Relaxed surfaces of NbPO5 (P21/c)

Miller indices refer to the conventional cell with roughly a = 6.8 Å, b = 5.3 Å, c = 12.8 Å, beta = 118.0°. A slab's termination, or an adsorbate's site, needn't be the most stable one. Unless it was free, the lattice is the bulk crystal's, which may come from another functional.

A (100) slab (8 Nb, 40 O and 8 P atoms), relaxed in r2SCAN:
56
Lattice="5.3262 0 0 0 12.8205 0 0 0 26.41" pbc="T T F"
O 1.348 6.321 7.037
O 1.315 12.731 7.037
Nb 1.1 6.341 8.702
Nb 1.563 12.752 8.702
O 1.361 1.904 8.799
O 1.13 4.361 8.844
O 1.302 8.315 8.799
O 1.533 10.771 8.844
O 3.401 0.037 9.449
O 4.588 6.447 9.449
P 1.449 3.136 9.69
P 1.214 9.546 9.69
O 2.865 3.25 10.248
O 5.125 9.66 10.248
O 2.329 6.289 10.351
O 0.335 12.7 10.351
O 0.412 3.021 10.808
P 3.789 6.368 10.766
O 2.251 9.431 10.808
P 4.2 12.778 10.766
O 4.198 5.146 11.604
O 3.791 11.556 11.604
O 3.932 1.184 11.653
O 4.057 7.594 11.653
Nb 4.063 3.167 11.886
Nb 3.926 9.578 11.886
O 2.5 3.267 12.973
O 0.163 9.677 12.973
O 5.164 3.144 13.437
O 2.826 9.554 13.437
Nb 1.4 3.243 14.524
Nb 1.263 9.653 14.524
O 1.535 1.264 14.806
O 1.269 5.226 14.757
O 1.128 7.675 14.806
O 1.394 11.636 14.757
P 1.126 0.043 15.644
O 3.075 3.39 15.602
P 1.537 6.453 15.644
O 4.914 9.8 15.602
O 4.992 0.121 16.059
O 2.998 6.531 16.059
O 0.202 3.16 16.162
O 2.461 9.571 16.162
P 4.112 3.274 16.72
P 3.877 9.685 16.72
O 0.738 6.374 16.961
O 1.925 12.784 16.961
O 3.793 2.05 17.566
O 4.024 4.506 17.611
O 4.197 8.46 17.566
O 3.965 10.916 17.611
Nb 3.763 0.069 17.708
Nb 4.226 6.479 17.708
O 4.011 0.09 19.373
O 3.978 6.5 19.373
